Relaxed structures: amorphous SiO2/HfO2 with an oxide layer of 75% Sc and 25% Cs

Each slab has the added oxide between SiO2 below and HfO2 above. Learned potentials melted, quenched and relaxed it. DFT then relaxed only its middle, for up to 12 steps.

A slab (Cs2Hf24O106Sc6Si24), relaxed in r2SCAN:
162
Lattice="10.5 0 0 0 10.5 0 0 0 29" pbc="T T F"
O 0.8 4.905 5.172
O 2.121 7.28 5.156
O 0.813 2.128 5.518
O 10.127 7.461 5.527
O 3.674 9.359 5.462
O 4.831 1.484 5.566
O 3.021 3.514 5.633
Si 0.868 6.426 5.74
O 6.137 9.443 5.797
Si 1.425 3.586 5.921
O 0.05 10.174 5.93
Si 4.831 10.38 6.04
Si 3.241 7.932 6.128
Si 4.372 2.923 6.322
O 5.405 4.219 6.306
O 4.287 6.705 6.313
O 6.742 6.724 6.549
Si 9.913 8.779 6.481
Si 0.687 0.964 6.668
O 8.355 8.876 6.711
Si 6.857 8.357 6.793
Si 5.452 5.758 6.919
O 2.126 0.716 7.41
O 1.055 6.288 7.359
O 1.073 3.748 7.496
O 2.691 8.242 7.646
O 4.603 10.493 7.632
O 10.264 1.556 7.891
O 4.023 2.496 7.865
O 0.096 8.623 7.943
Si 1.317 7.613 8.249
Si 3.498 0.993 8.262
O 6.269 8.581 8.279
O 5.309 5.519 8.526
Si 0.381 2.865 8.65
Cs 6.878 1.707 9.527
O 9.678 3.615 9.452
O 7.583 5.02 9.649
O 1.535 7.093 9.729
O 3.46 0.614 9.797
O 1.511 2.566 9.762
O 8.294 8.028 9.846
Si 6.078 5.545 9.906
Si 6.698 8.359 9.874
Si 8.867 4.539 10.522
O 5.96 7.038 10.469
O 5.35 4.408 10.729
O 6.348 9.597 10.872
O 9.586 5.903 11.002
O 2.466 9.009 11.128
Si 9.105 7.487 11.173
Si 1.466 7.754 11.216
Si 3.003 10.499 11.248
O 10.458 8.375 11.287
Si 1.896 2.564 11.365
O 3.484 2.898 11.547
O 1.814 0.978 11.782
O 8.347 3.592 11.754
Si 4.697 3.807 12.045
O 1 3.549 12.216
O 4.289 10.494 12.17
O 1.728 6.712 12.369
O 8.227 7.719 12.445
Si 5.71 9.746 12.475
O 5.92 2.956 12.731
O 4.236 5.004 13.006
Si 7.381 3.741 13.106
O 5.603 8.315 13.139
O 6.497 0.309 13.402
Sc 1.177 5.137 13.413
O 7.047 5.256 13.38
Cs 9.515 10.426 13.401
Sc 7.013 7.184 13.902
O 7.865 2.822 14.356
O 3.561 1.351 14.555
Si 4.146 4.939 14.629
O 10.169 4.874 14.625
Sc 5.795 1.65 14.757
O 2.536 4.582 14.829
O 8.424 7.808 15.162
O 1.285 10.288 15.224
Si 2.861 0.071 15.326
O 4.778 3.589 15.267
O 4.428 6.341 15.342
O 3.766 9.255 15.312
O 1.169 7.127 15.423
Hf 9.355 3.312 15.832
Hf 9.724 6.575 15.835
O 0.808 2.576 15.871
Hf 2.767 2.824 15.924
Hf 2.929 7.518 16.128
O 8.289 5.094 16.206
O 9.079 1.3 16.45
O 5.896 0.9 16.582
O 2.906 0.867 16.848
Sc 0.413 0.541 16.93
Sc 7.885 0.019 17.667
O 3.085 3.593 17.701
O 3.041 8.922 17.699
O 9.512 3.719 17.822
O 2.898 6.424 17.837
O 9.699 6.689 17.826
O 9.691 9.583 17.79
O 6.247 6.412 17.889
O 6.261 9.215 17.886
Hf 4.577 10.32 17.866
O 6.28 3.886 17.993
Hf 7.925 5.252 18.231
Sc 4.595 5.229 18.32
O 0.9 1.488 18.771
O 4.51 1.387 19.125
O 7.931 1.471 19.062
Hf 9.612 8.13 19.288
Hf 2.627 2.634 19.387
Hf 6.22 2.582 19.416
Hf 9.765 2.606 19.407
Hf 2.933 7.818 19.398
Hf 6.296 7.8 19.398
O 8.032 6.714 19.672
O 4.57 6.633 19.781
O 1.034 8.598 19.812
O 4.465 9.208 19.801
O 7.98 9.235 19.849
O 1.011 3.77 19.908
O 4.424 3.844 19.902
O 8.02 3.907 19.911
O 2.748 2.707 21.511
O 6.245 2.709 21.513
O 9.747 2.704 21.515
O 2.747 7.955 21.527
O 6.245 7.957 21.527
O 9.746 7.953 21.525
O 2.747 5.234 21.711
O 6.252 5.234 21.716
O 9.749 5.232 21.712
O 2.748 10.482 21.714
O 6.25 10.482 21.716
O 9.748 10.476 21.719
Hf 0.998 4.119 21.997
Hf 4.498 4.122 21.997
Hf 8 4.119 22
Hf 0.999 9.367 22.01
Hf 4.498 9.369 22.01
Hf 7.997 9.367 22.012
Hf 2.749 1.458 23.096
Hf 6.248 1.457 23.097
Hf 9.749 1.453 23.099
Hf 2.748 6.7 23.106
Hf 6.25 6.702 23.108
Hf 9.749 6.7 23.106
O 0.998 0.309 23.528
O 4.498 0.31 23.527
O 7.998 0.308 23.532
O 1.001 2.748 23.467
O 4.494 2.75 23.467
O 7.994 2.746 23.469
O 0.997 5.553 23.527
O 4.498 5.555 23.526
O 8.003 5.553 23.53
O 0.998 7.995 23.482
O 4.497 7.995 23.482
O 7.993 7.994 23.483

A slab (Cs2Hf24O106Sc6Si24), relaxed in r2SCAN:
162
Lattice="10.5 0 0 0 10.5 0 0 0 29" pbc="T T F"
O 8.537 1.519 5.366
O 7.627 9.33 5.402
O 7.318 6.586 5.468
O 8.149 4.062 5.641
O 9.685 7.836 5.598
O 0.241 3.421 5.709
O 1.026 5.926 5.872
Si 9.214 2.897 6.025
O 5.529 4.662 6.013
Si 8.112 7.9 6.033
Si 7.677 0.293 6.097
Si 7.079 5.138 6.203
O 2.837 4.144 6.26
O 6.146 0.677 6.53
Si 1.261 4.443 6.51
Si 0.442 7.311 6.451
O 1.574 8.473 6.717
Si 4.309 4.074 6.939
O 4.557 2.524 7.251
O 8.451 0.153 7.515
O 9.367 2.627 7.623
O 7.882 7.853 7.653
Si 5.653 1.527 7.85
O 7.405 5.312 7.794
O 10.353 6.924 7.902
O 3.285 7.091 8.015
O 0.984 4.418 8.13
Si 2.449 8.462 8.1
Si 8.473 1.536 8.383
O 4.376 4.827 8.373
O 3.362 9.729 8.448
O 7.002 2.208 8.453
Si 7.291 6.694 8.643
O 5.745 7.101 8.791
Si 4.351 6.326 8.949
O 5.056 0.858 9.209
O 1.441 8.387 9.338
Si -0.001 7.613 9.37
Si 0.422 4.685 9.695
O 9.082 1.04 9.795
Si 4.102 10.204 9.801
O 8.303 6.604 9.882
O 9.371 4.242 10.048
O 9.623 8.855 9.978
O 0.392 6.261 10.189
O 4.91 8.923 10.321
O 4.252 6.062 10.559
Si 9.78 10.352 10.649
O 1.408 4.054 10.818
O 6.741 4.798 10.757
O 0.81 0.234 10.903
Si 8.349 5.255 10.859
O 3.275 0.077 11.132
Si 5.626 5.795 11.454
O 6.387 7.24 11.609
Si 5.631 8.677 11.749
O 6.679 9.908 11.906
Si 1.954 0.542 12.007
O 2.309 2.089 12.127
O 9.176 10.336 12.131
Cs 1.952 7.68 12.155
Si 1.607 3.514 12.357
O 8.715 5.601 12.361
Cs 5.518 2.361 12.673
O 5.237 5.321 12.906
O 4.672 8.527 13.024
Si 7.88 9.982 13.015
O 2.829 4.24 13.184
O 0.315 3.452 13.283
O 1.653 10.454 13.477
O 8.107 8.655 13.908
O 7.578 0.613 14.13
Sc 8.823 6.583 14.093
Sc 5.033 6.91 14.106
O 0.172 7.021 14.249
O 3.076 6.529 14.425
Si 3.057 4.913 14.646
O 6.942 6.559 15.046
Sc 0.106 3.512 15.25
O 1.71 4.722 15.528
Sc 1.017 10.248 15.457
O 4.355 4.682 15.58
Sc 1.393 6.86 15.683
Sc 8.192 10.074 15.699
O 10.233 1.448 15.793
O 5.099 8.098 15.838
O 9.383 4.88 15.876
O 2.226 8.737 15.886
O 9.888 9.088 15.954
Si 6.496 7.397 16.33
O 7.343 8.653 16.895
Hf 3.742 8.864 17.157
O 2.848 0.322 17.288
O 6.016 6.375 17.513
O 3.25 6.771 17.464
O 3.137 3.225 17.613
O 5.628 3.235 17.647
O 0.48 3.358 17.555
O 0.554 6.832 17.609
O 5.28 10.304 17.648
Hf 4.328 4.956 17.682
O 8.231 0.341 17.77
Hf 9.852 1.579 17.77
O 8.603 6.729 17.772
O 0.394 10.272 17.812
Hf 9.552 4.945 17.945
Hf 9.681 8.465 17.963
Hf 4.33 1.615 18.052
O 8.496 3.065 18.073
O 2.917 8.707 19.042
Hf 6.766 10.045 19.046
Hf 1.909 6.835 19.131
Hf 1.799 3.372 19.152
Hf 6.874 3.438 19.191
Hf 7.113 6.814 19.221
Hf 1.801 10.39 19.207
O 2.95 5.066 19.295
O 8.233 8.625 19.408
O 8.133 5.046 19.482
O 5.899 1.499 19.57
O 0.397 1.617 19.594
O 3.029 1.56 19.574
O 0.426 5.033 19.586
O 5.592 5.039 19.578
O 5.692 8.411 19.589
O 0.459 8.483 19.641
O 1.582 3.271 21.288
O 6.829 3.276 21.267
O 1.58 6.776 21.291
O 6.827 6.78 21.27
O 1.581 10.278 21.289
O 6.827 10.287 21.266
O 4.3 3.278 21.471
O 9.554 3.273 21.475
O 4.298 6.78 21.468
O 9.555 6.776 21.478
O 4.298 10.279 21.469
O 9.554 10.275 21.473
Hf 5.415 8.531 21.749
Hf 0.172 1.524 21.77
Hf 5.417 1.529 21.75
Hf 0.169 5.024 21.773
Hf 5.416 5.029 21.751
Hf 0.17 8.527 21.772
Hf 2.836 3.275 22.87
Hf 8.077 3.274 22.856
Hf 2.837 6.777 22.87
Hf 8.077 6.777 22.857
Hf 2.836 10.277 22.871
Hf 8.078 10.278 22.855
O 1.541 1.528 23.247
O 6.785 1.533 23.227
O 1.539 5.026 23.247
O 6.784 5.031 23.224
O 1.541 8.528 23.247
O 6.785 8.536 23.22
O 3.985 1.526 23.288
O 9.227 1.523 23.289
O 3.984 5.028 23.285
O 9.223 5.024 23.288
O 3.985 8.527 23.287
O 9.225 8.527 23.29

A slab (Cs2Hf24O106Sc6Si24), relaxed in r2SCAN:
162
Lattice="10.5 0 0 0 10.5 0 0 0 29" pbc="T T F"
O 0.289 7.352 5.256
O 8.168 8.371 5.255
O 7.539 0.433 5.415
O 5.524 9.154 5.386
O 8.546 5.795 5.464
O 2.95 8.216 5.461
O 7.878 3.098 5.79
Si 9.219 7.242 5.789
Si 7.068 9.426 5.856
O 3.415 0.221 6.117
Si 4.06 9.236 6.116
O 9.895 1.526 6.183
O 10.325 4.081 6.161
Si 1.636 7.568 6.183
Si 8.265 1.59 6.292
O 1.94 2.366 6.31
Si 8.732 4.411 6.283
Si 0.412 2.685 6.726
O 2.099 6.208 6.955
Si 2.875 1.327 7.161
O 9.375 7.399 7.407
O 1.203 8.597 7.372
O 7.112 9.356 7.488
O 4.313 8.902 7.667
O 4.19 2.051 7.806
O 8.316 4.594 7.827
O 7.849 1.303 7.87
O 9.588 9.929 8.12
Si 10.303 8.498 8.17
O 1.874 0.763 8.351
O 0.317 2.795 8.355
O 5.764 4.244 8.356
O 3.12 4.274 8.381
Si 2.657 5.803 8.43
Si 8.041 10.284 8.456
Si 4.426 3.384 8.709
O 3.954 6.67 8.886
Si 7.245 4.274 9.013
Si 4.165 8.244 9.142
Si 1.004 1.731 9.323
O 1.661 6.163 9.684
O 0.152 8.223 9.715
O 7.624 3.004 10.009
O 7.067 5.519 9.993
O 2.794 8.611 9.995
O 7.472 10.263 9.962
O 10.4 0.845 10.084
O 5.395 8.639 10.103
O 4.511 3.186 10.304
Si 1.516 7.649 10.343
O 1.86 2.57 10.39
O 7.961 7.851 10.422
Si 6.85 8.979 10.783
Si 8.02 6.333 10.978
O 9.476 5.679 11.057
Si 7.534 2.443 11.533
Si 10.113 0.688 11.648
O 6.024 1.919 11.905
Si 4.76 2.993 11.889
O 8.661 1.325 11.991
Si 1.831 2.657 12.022
O 1.346 7.679 11.991
O 10.006 9.659 12.098
O 0.835 1.413 12.393
O 6.738 9.142 12.372
O 3.377 2.322 12.472
O 7.315 6.37 12.458
O 7.932 3.55 12.64
O 1.288 4.045 12.601
O 5.149 4.268 12.775
Sc 10.305 5.39 12.777
Si 0.253 8.503 12.949
O 9.678 7.367 13.311
Cs 3.889 9.977 13.296
Sc 6.81 4.859 13.705
Sc 7.698 7.948 13.753
O 0.767 9.228 14.274
O 9.336 4.728 14.364
Sc 8.825 2.642 14.467
O 0.079 1.664 14.826
O 7.242 6.499 15.22
O 7.059 3.662 15.308
O 8.418 8.89 15.368
Hf 9.875 10.334 15.383
O 8.096 1.061 15.558
Cs 3.745 5.751 15.615
O 5.546 8.972 15.64
O 2.903 2.973 15.912
Sc 0.921 2.967 16.192
Hf 8.787 5.122 16.324
O 9.233 3.114 16.501
O 0.389 5.082 16.615
O 5.441 1.043 16.691
Si 4.966 9.962 16.793
Hf 7.099 2.39 16.896
Hf 7.13 8.028 16.851
O 3.356 10.247 17.019
O 0.174 10.159 17.099
Hf 3.664 2.032 17.468
O 8.757 6.782 17.561
O 1.49 1.821 17.71
O 5.803 6.679 17.744
O 1.829 7.406 17.666
O 5.259 3.347 17.813
O 7.641 4.319 17.9
O 5.703 9.273 18.066
Hf 1.851 9.189 18.344
Hf 1.104 5.645 18.375
O 8.154 9.145 18.356
O 2.477 4.25 18.535
O 7.979 1.651 18.634
Sc 9.504 0.136 18.683
Hf 5.843 4.935 18.976
O 10.458 4.03 19.174
Hf 8.962 7.658 19.45
O 0.095 9.137 19.445
O 3.336 1.675 19.515
Hf 1.576 2.683 19.514
Hf 5.059 7.864 19.466
O 3.39 8.904 19.489
Hf 8.668 3.273 19.589
O 4.19 6.127 19.741
O 0.01 6.476 19.887
O 7.064 6.827 19.939
O 10.407 1.486 19.953
O 7.017 4.064 20.276
O 1.809 2.561 21.579
O 5.306 2.558 21.577
O 8.809 2.556 21.577
O 1.802 7.809 21.573
O 5.308 7.806 21.575
O 8.811 7.806 21.575
O 1.809 0.035 21.77
O 5.308 0.031 21.767
O 8.809 0.03 21.766
O 1.807 5.283 21.768
O 5.309 5.281 21.769
O 8.808 5.278 21.764
Hf 7.059 1.148 22.059
Hf 0.059 1.151 22.06
Hf 3.559 1.151 22.061
Hf 0.057 6.4 22.057
Hf 3.558 6.398 22.056
Hf 7.06 6.398 22.057
Hf 1.808 3.815 23.161
Hf 5.308 3.813 23.16
Hf 8.808 3.814 23.159
Hf 1.807 9.063 23.157
Hf 5.308 9.063 23.157
Hf 8.808 9.063 23.158
O 0.058 2.523 23.532
O 3.559 2.524 23.534
O 7.058 2.522 23.529
O 0.058 7.772 23.531
O 3.554 7.773 23.524
O 7.06 7.772 23.527
O 0.056 4.965 23.586
O 3.557 4.965 23.586
O 7.06 4.964 23.587
O 0.057 10.214 23.587
O 3.558 10.213 23.587
O 7.057 10.213 23.586

A slab (Cs2Hf24O106Sc6Si24), relaxed in r2SCAN:
162
Lattice="10.5 0 0 0 10.5 0 0 0 29" pbc="T T F"
O 8.62 4.161 5.075
O 0.747 5.16 5.233
O 5.714 4.137 5.267
O 2.702 7.331 5.36
O 5.277 7.773 5.547
O 3.892 2.138 5.695
Si 7.195 4.681 5.745
O 7.341 6.293 5.684
Si 10.064 4.243 5.894
Si 2.022 5.938 5.95
O 3.81 9.864 5.872
O 3.202 4.806 5.983
Si 4.367 3.67 6.117
Si 3.845 8.242 6.114
O 0.061 2.708 6.244
O 7.486 8.92 6.333
Si 6.628 7.547 6.4
O 9.301 0.423 6.513
Si 3.911 0.792 6.653
O 9.757 8.275 7.246
Si 8.727 9.537 7.164
O 7.202 4.192 7.283
O 9.688 4.899 7.346
O 1.394 6.51 7.332
Si 9.943 1.676 7.368
O 5.21 1.019 7.649
O 2.667 0.768 7.663
O 4.679 3.568 7.707
O 3.847 7.892 7.718
O 6.277 7.185 7.967
Si 0.535 7.675 8.053
Si 8.517 4.153 8.203
O 8.979 2.593 8.319
O 1.433 8.998 8.296
O 0.371 0.977 8.499
Si 5.148 2.332 8.635
O 8.257 10.079 8.614
Si 1.675 0.043 8.7
Si 4.896 7.31 8.825
O 6.52 2.629 9.471
O 8.147 4.94 9.53
O 0.029 7.046 9.468
O 4.341 6.019 9.637
O 4.168 1.91 9.852
O 5.106 8.474 9.934
O 2.267 0.243 10.202
Si 8.712 10.02 10.175
O 10.194 9.867 10.584
O 7.816 8.72 10.686
O 8.094 0.935 10.83
O 1.913 5.788 10.764
Si 7.077 2.159 10.922
Si 0.448 6.446 10.895
Si 3.504 0.953 10.967
Si 3.488 5.939 11.035
Si 8.349 5.006 11.105
O 9.93 5.231 11.34
Si 4.704 8.626 11.488
O 7.811 3.547 11.703
O 7.471 6.23 11.715
O 4.213 10.152 11.705
O 3.967 4.613 11.843
O 3.697 7.371 11.818
Si 7.466 7.86 11.96
O 5.981 1.889 12.054
O 3.068 1.998 12.145
O 0.392 7.517 12.114
O 5.984 8.318 12.473
Cs 0.176 0.915 12.82
Si 3.378 3.444 12.851
O 8.486 8.162 13.185
O 2.009 3.94 13.513
Si 10.004 7.605 13.475
Sc 6.603 2.876 13.634
O 4.545 3.287 14.015
O 9.893 6.136 14.098
O 7.965 1.712 14.481
O 0.125 8.672 14.548
Sc 0.804 4.929 14.691
O 10.201 3.542 15.567
O 6.717 3.671 15.6
Cs 6.681 8.339 15.6
O 1.624 6.444 15.752
Sc 4.662 3.914 15.991
Hf 8.468 2.637 16.087
O 2.566 0.974 16.404
Hf 0.616 8.045 16.361
O 2.689 4.206 16.528
O 4.914 5.846 16.632
O 10.006 1.245 16.677
Sc 1.241 2.488 16.73
O 9.601 7.053 17.058
O 2.659 8.315 17.08
Hf 2.913 6.188 17.313
Hf 2.781 10.336 17.926
O 7.776 1.839 17.952
O 5.052 3.623 18.015
O 0.467 3.882 18.099
O 0.605 9.39 18.063
O 4.791 9.432 18.116
O 7.915 4.642 18.237
O 7.984 9.741 18.323
Hf 9.655 0.461 18.45
Hf 6.001 5.426 18.389
Sc 9.847 5.601 18.435
Sc 6.178 0.421 18.744
O 1.309 1.343 18.717
O 1.336 6.562 18.672
O 4.087 1.16 18.936
O 4.138 6.423 19.047
O 6.559 7.232 19.13
Hf 7.92 3.105 19.699
Hf 4.637 8.244 19.69
Hf 4.509 2.873 19.79
Hf 0.814 2.992 19.808
O 9.554 7.083 19.841
Hf 0.818 8.181 19.763
Hf 8.041 8.388 19.816
O 9.527 1.826 19.901
O 2.717 9.12 20.04
O 6.322 1.849 20.107
O 2.698 3.79 20.194
O 6.138 4.414 20.229
O 9.683 4.322 20.292
O 6.229 9.514 20.319
O 9.783 9.598 20.273
O 0.955 3.082 21.91
O 4.453 3.088 21.908
O 7.962 3.082 21.91
O 0.958 8.331 21.918
O 4.457 8.336 21.916
O 7.966 8.331 21.919
O 0.954 0.359 22.113
O 4.455 0.361 22.108
O 7.958 0.358 22.112
O 0.956 5.61 22.111
O 4.458 5.614 22.103
O 7.958 5.611 22.108
Hf 2.707 4.5 22.392
Hf 6.207 4.501 22.391
Hf 9.707 4.497 22.396
Hf 2.704 9.748 22.401
Hf 6.205 9.749 22.4
Hf 9.707 9.746 22.404
Hf 0.955 1.837 23.498
Hf 4.454 1.837 23.492
Hf 7.956 1.835 23.496
Hf 0.958 7.083 23.503
Hf 4.459 7.084 23.498
Hf 7.96 7.081 23.501
O 2.706 0.691 23.923
O 6.204 0.691 23.921
O 9.704 0.689 23.926
O 2.704 3.132 23.867
O 6.204 3.131 23.862
O 9.705 3.131 23.872
O 2.711 5.937 23.92
O 6.208 5.938 23.919
O 9.707 5.936 23.924
O 2.706 8.38 23.874
O 6.209 8.38 23.872
O 9.71 8.378 23.881

A slab (Cs2Hf24O106Sc6Si24), relaxed in r2SCAN:
162
Lattice="10.5 0 0 0 10.5 0 0 0 29" pbc="T T F"
O 6.755 5.609 5.307
O 3.919 6.022 5.297
O 9.316 6.219 5.314
O 10.026 8.776 5.313
O 8.464 3.611 5.481
O 1.366 6.71 5.48
O 8.96 0.891 5.696
Si 8.218 5.173 5.88
Si 10.4 7.28 5.881
O 2.693 2.35 5.994
O 5.055 3.831 6.048
Si 5.292 5.45 5.98
O 0.951 0.298 6.161
Si 9.948 10.167 6.164
Si 2.692 6.386 6.331
Si 8.991 2.382 6.4
O 4.995 1.237 6.688
Si 4.161 2.634 6.666
O 0.071 2.704 6.673
Si 1.38 1.749 6.759
O 3.12 7.67 7.225
O 5.401 6.365 7.347
O 5.299 9.043 7.3
O 2.547 5.173 7.424
O 8.339 5.241 7.499
O 10.437 7.407 7.512
O 9.418 9.768 7.662
Si 5.199 0.071 7.814
O 8.08 2.36 7.754
Si 4.609 7.704 7.882
O 3.86 3.095 8.188
O 1.715 1.569 8.323
O 6.625 0.3 8.522
Si 9.597 8.398 8.512
O 3.906 0.121 8.793
Si 3.162 4.442 8.752
O 8.208 7.57 8.781
Si 8.342 5.941 8.94
Si 7.432 1.617 8.998
Si 2.615 0.818 9.433
O 4.903 7.613 9.488
O 1.941 4.093 9.733
O 4.288 5.156 9.674
O 9.524 5.333 9.83
O 6.9 5.732 9.784
O 6.533 2.576 9.989
O 10.166 8.694 9.992
O 1.73 10.175 10.125
O 8.547 1.356 10.162
Si 5.395 6.204 10.245
O 3.216 1.763 10.56
Si 0.548 9.59 11.031
Si 7.667 2.35 11.198
Si 1.957 4.531 11.294
Si 9.425 4.892 11.413
O 2.207 6.085 11.473
O 8.339 3.75 11.618
Cs 6.474 9.444 11.674
O 0.409 4.332 11.836
O 10.241 0.212 11.878
O 5.36 6.462 11.869
Si 3.172 2.05 12.134
O 2.949 3.646 12.223
O 1.088 8.634 12.214
O 9.252 6.206 12.31
O 7.235 1.606 12.502
Sc 0.685 6.712 12.505
O 1.897 1.32 12.776
O 4.48 1.39 12.817
O 3.587 8.154 12.861
Si 0.397 0.911 13.218
Si 4.626 6.974 13.305
O 9.985 2.044 13.819
O 3.878 5.78 14.117
Hf 2.238 8.846 14.116
Sc 8.015 1.907 14.322
Si 4.626 1.057 14.423
O 1.229 6.995 14.372
O 5.599 7.742 14.402
O 0.753 10.277 14.374
O 3.79 10.171 14.746
O 6.146 0.77 14.885
O 3.903 2.317 15.107
Cs 8.379 6.54 15.375
O 8.601 0.454 15.528
Sc 2.595 6.065 15.527
O 7.872 3.364 15.63
O 3.052 7.975 15.801
Hf 4.861 8.851 16.089
Sc 10.434 0.312 16.269
Hf 3.104 2.946 16.749
Sc 7.134 0.149 16.761
O 1.845 4.555 16.818
O 6.801 8.649 16.828
O 1.677 1.341 17.015
O 10.21 9.108 17.034
O 5.033 0.158 17.218
O 4.497 4.283 17.236
Hf 8.213 3.238 17.521
O 9.674 1.617 17.828
O 9.772 4.611 17.976
O 4.648 8.017 17.958
O 7.028 1.578 18.2
O 7.075 4.748 18.309
O 3.39 2.299 18.629
O 1.615 8.049 18.633
Hf 1.343 4.879 18.846
Hf 6.719 8.26 18.845
Sc 10.113 8.446 18.845
O 8.381 7.131 18.942
O 8.182 9.748 18.922
Hf 1.685 1.144 18.988
Hf 4.994 1.075 19.061
Hf 5.061 4.782 19.056
O 3.118 5.784 19.196
Hf 3.3 8.162 19.403
O 3.155 10.279 19.365
Hf 8.801 1.089 19.512
Hf 8.729 5.212 19.561
O 1.055 3.049 19.702
O 8.513 3.092 19.733
O 0.248 10.343 19.733
O 5.547 2.988 19.83
O 0.207 6.227 19.776
O 5.815 6.583 19.806
O 5.782 9.87 19.831
O 4.419 1.26 21.411
O 9.669 1.265 21.409
O 4.423 4.761 21.411
O 9.672 4.766 21.41
O 4.425 8.266 21.414
O 9.676 8.258 21.412
O 1.694 1.26 21.604
O 6.944 1.261 21.608
O 1.698 4.761 21.607
O 6.948 4.762 21.605
O 1.703 8.26 21.605
O 6.95 8.259 21.607
Hf 0.58 3.011 21.892
Hf 5.83 3.012 21.895
Hf 0.582 6.511 21.895
Hf 5.834 6.51 21.895
Hf 0.583 10.009 21.891
Hf 5.831 10.009 21.896
Hf 3.165 1.259 22.994
Hf 8.415 1.261 22.993
Hf 3.165 4.758 22.995
Hf 8.417 4.761 22.994
Hf 3.169 8.259 22.996
Hf 8.419 8.26 22.995
O 2.016 3.008 23.421
O 4.457 3.01 23.363
O 7.267 3.012 23.422
O 9.707 3.013 23.361
O 2.019 6.511 23.425
O 4.46 6.508 23.364
O 7.27 6.51 23.424
O 9.711 6.511 23.367
O 2.018 10.009 23.421
O 4.46 10.011 23.369
O 7.269 10.009 23.422
O 9.709 10.013 23.359

A slab (Cs2Hf24O106Sc6Si24), relaxed in r2SCAN:
162
Lattice="10.5 0 0 0 10.5 0 0 0 29" pbc="T T F"
O 10.09 9.16 5.205
O 9.346 1.275 5.289
O 10.116 6.56 5.274
O 9.196 4.045 5.421
O 2.081 8.043 5.514
Si 0.441 7.893 5.786
O 7.469 5.895 5.955
Si 9.2 10.285 5.981
Si 9.087 5.543 6.066
O 4.703 9.292 6.105
O 7.614 9.796 6.077
Si 9.341 2.633 6.21
O 5.853 1.203 6.271
O 4.55 5.86 6.261
Si 3.198 8.731 6.587
Si 6.062 10.117 6.616
O 5.995 3.833 6.732
Si 6.083 5.442 6.728
O 0.166 2.857 7.112
Si 6.465 2.39 7.214
O 8.076 2.392 7.19
O 2.293 9.936 7.181
O 0.282 7.858 7.428
O 10.027 10.475 7.386
O 1.754 5.787 7.529
Si 3.392 6.002 7.463
O 9.614 5.577 7.643
O 3.493 7.612 7.739
Si 1.002 10.329 8.08
O 6.267 6.156 8.171
Si 0.398 6.431 8.238
O 6.15 9.936 8.233
O 3.85 4.76 8.432
O 1.461 1.271 8.662
O 6.029 2.026 8.732
Si 0.568 2.601 8.654
O 1.446 3.81 9.226
Si 6.408 0.588 9.385
O 1.252 9.373 9.425
O 9.776 2.414 9.568
Si 2.978 4.095 9.639
Si 6.551 6.433 9.725
O 10.459 6.545 9.804
O 7.936 7.298 9.789
O 7.94 0.53 9.887
O 3.706 2.72 9.986
O 5.323 7.343 10.258
Si 8.796 1.72 10.633
O 5.435 0.705 10.668
O 6.618 5.137 10.688
Si 9.274 7.324 10.684
O 2.875 5.14 10.845
O 9.945 8.756 11.042
Si 1.064 8.889 10.951
Si 4.531 1.978 11.147
O 7.785 2.879 11.073
O 1.703 7.459 11.451
O 4.074 9.178 11.549
Si 4.925 7.824 11.741
Si 6.786 3.917 11.767
O 9.582 1.166 11.904
O 5.368 3.11 11.939
Si 2.477 6.137 12.042
O 3.423 1.293 12.094
O 1.618 9.919 12.1
O 8.775 6.881 12.19
Si 3.206 10.229 12.437
O 3.941 6.758 12.506
O 6.294 7.929 12.618
O 7.292 4.363 13.214
O 1.719 5.372 13.242
Si 7.827 7.775 13.204
O 8.399 9.287 13.554
Sc 9.514 0.557 13.704
O 3.661 10.032 13.933
O 0.633 1.882 14.736
Sc 1.106 3.909 14.668
O 7.785 7.176 14.706
O 8.462 1.827 14.812
Cs 0.882 7.795 14.934
Sc 7.885 3.739 14.986
Cs 4.822 6.382 15.164
Sc 7.9 8.959 15.685
Sc 4.258 10.353 15.731
O 9.838 4.08 15.756
O 9.542 10.177 15.917
O 2.496 4.253 15.955
O 6.269 3.939 16.108
O 6.041 9.509 16.104
Hf 9.979 1.697 16.349
O 2.716 9.445 16.298
O 8.473 2.7 17.575
O 0.757 3.028 17.749
O 7.893 8.223 17.673
O 4.428 0.399 17.825
O 0.607 0.543 17.832
Hf 2.432 4.399 17.917
O 4.373 5.296 17.935
O 7.915 5.434 17.923
O 0.805 5.638 17.888
O 7.84 0.202 18.048
Hf 6.196 4.365 17.985
O 4.375 8.258 18.016
O 0.858 8.397 17.988
Hf 9.667 4.325 18.16
Hf 2.603 9.394 18.247
Hf 6.154 9.445 18.231
Sc 9.632 9.52 18.268
O 6.077 2.697 19.081
O 2.874 2.778 19.092
Hf 7.986 1.634 19.383
Hf 0.867 1.721 19.42
Hf 7.908 6.909 19.416
Hf 4.408 1.529 19.474
Hf 4.367 6.808 19.454
Hf 0.834 6.971 19.47
O 9.665 2.897 19.727
O 6.201 8.004 19.668
O 9.551 8.057 19.711
O 2.595 0.319 19.846
O 2.583 5.489 19.83
O 2.631 7.982 19.759
O 6.074 0.255 19.914
O 9.662 0.349 19.91
O 6.135 5.499 19.866
O 9.63 5.537 19.873
O 0.864 6.673 21.548
O 4.38 6.67 21.55
O 0.869 1.425 21.551
O 4.381 1.42 21.555
O 7.881 1.424 21.553
O 7.868 6.675 21.551
O 0.869 4.149 21.741
O 4.372 4.144 21.739
O 7.87 4.148 21.744
O 0.875 9.399 21.737
O 4.377 9.396 21.743
O 7.876 9.398 21.748
Hf 2.626 0.015 22.034
Hf 6.128 0.015 22.037
Hf 9.625 0.019 22.035
Hf 2.621 5.263 22.029
Hf 6.121 5.266 22.034
Hf 9.619 5.267 22.032
Hf 0.87 2.682 23.133
Hf 4.373 2.682 23.134
Hf 7.873 2.682 23.134
Hf 0.872 7.933 23.128
Hf 4.375 7.929 23.131
Hf 7.874 7.929 23.135
O 2.623 1.39 23.502
O 6.129 1.391 23.506
O 9.626 1.391 23.508
O 2.622 6.64 23.493
O 6.123 6.64 23.507
O 9.619 6.641 23.503
O 2.622 3.831 23.559
O 6.119 3.833 23.563
O 9.62 3.833 23.561
O 2.623 9.08 23.559
O 6.123 9.081 23.565
O 9.628 9.082 23.561
